Relaxed structures: P-6m2 MoP(10-10) on P63/mmc Zn(0001)

3 cells of MoP(10-10) on 5 of Zn(0001), with [1-213] along [1-100]; the film is strained by +0.6% and −3.5% in the plane and +0.9% along its normal. The learned potential PET-MAD placed the film on the substrate, for up to three pairs of terminations. DFT then relaxed up to 6 Å on each side of the interface, with the rest of the substrate held and the rest of the film rigid, and the same atoms of each slab alone.

The interface (15 Mo, 15 P and 25 Zn atoms), relaxed in r2SCAN+rVV10:
55
Lattice="0 4.5514 0 -6.5694 -2.2757 0 0 0 38.4" pbc="T T F"
Zn -5.263 -1.517 7.34
Zn -3.949 0.759 7.34
Zn -1.322 0.759 7.34
Zn -2.636 3.034 7.34
Zn -0.008 3.034 7.34
Zn -3.947 -0.759 9.718
Zn -5.261 1.516 9.718
Zn -2.633 1.516 9.718
Zn -0.005 1.516 9.718
Zn -1.319 3.792 9.718
Zn -5.255 -1.517 12.014
Zn -3.942 0.759 12.014
Zn -1.314 0.759 12.014
Zn -2.628 3.034 12.014
Zn 0 3.034 12.014
Zn -3.93 -0.748 14.314
Zn -5.255 1.525 14.314
Zn -2.602 1.496 14.344
Zn -0.014 1.494 14.352
Zn -1.308 3.784 14.371
Zn -5.257 -1.581 16.63
Zn -6.555 0.681 16.631
Zn -3.931 0.708 16.628
Zn -2.635 2.987 16.637
Zn -1.305 0.692 17.226
P -5.663 -1.646 19.02
P -3.489 0.646 19.016
P -1.288 2.888 18.952
Mo -5.685 0.627 20.08
Mo -1.293 0.628 20.074
Mo -3.462 2.911 20.081
P -4.576 -0.508 21.913
P -2.388 1.771 21.907
P -0.195 4.034 21.909
Mo -2.384 -0.509 22.865
Mo -4.575 1.767 22.867
Mo -0.199 1.763 22.863
P -5.671 -1.649 24.729
P -3.481 0.627 24.729
P -1.292 2.902 24.729
Mo -5.673 0.628 25.685
Mo -1.293 0.628 25.685
Mo -3.483 2.903 25.685
P -4.579 -0.509 27.549
P -2.389 1.766 27.549
P -0.199 4.042 27.549
Mo -2.39 -0.51 28.5
Mo -4.58 1.766 28.5
Mo -0.2 1.766 28.5
P -5.675 -1.648 30.399
P -3.485 0.628 30.399
P -1.295 2.903 30.399
Mo -5.676 0.628 31.153
Mo -1.296 0.628 31.153
Mo -3.486 2.903 31.153

The strained slab of P-6m2 MoP(10-10) alone (15 Mo and 15 P atoms), relaxed in r2SCAN+rVV10:
30
Lattice="0 4.5514 0 -6.5694 -2.2757 0 0 0 25.6" pbc="T T F"
P -5.67 -1.671 6.698
P -3.48 0.604 6.699
P -1.291 2.88 6.698
Mo -5.67 0.604 7.772
Mo -1.29 0.604 7.772
Mo -3.48 2.879 7.772
P -4.575 -0.534 9.591
P -2.386 1.742 9.591
P -0.196 4.017 9.591
Mo -2.386 -0.534 10.549
Mo -4.575 1.742 10.549
Mo -0.196 1.742 10.549
P -5.67 -1.672 12.413
P -3.48 0.604 12.413
P -1.29 2.88 12.413
Mo -5.671 0.605 13.369
Mo -1.292 0.605 13.369
Mo -3.481 2.881 13.369
P -4.578 -0.532 15.233
P -2.388 1.743 15.233
P -0.198 4.019 15.233
Mo -2.389 -0.533 16.184
Mo -4.579 1.743 16.184
Mo -0.199 1.743 16.184
P -5.674 -1.671 18.083
P -3.484 0.605 18.083
P -1.294 2.88 18.083
Mo -5.674 0.605 18.837
Mo -1.295 0.605 18.837
Mo -3.485 2.881 18.837
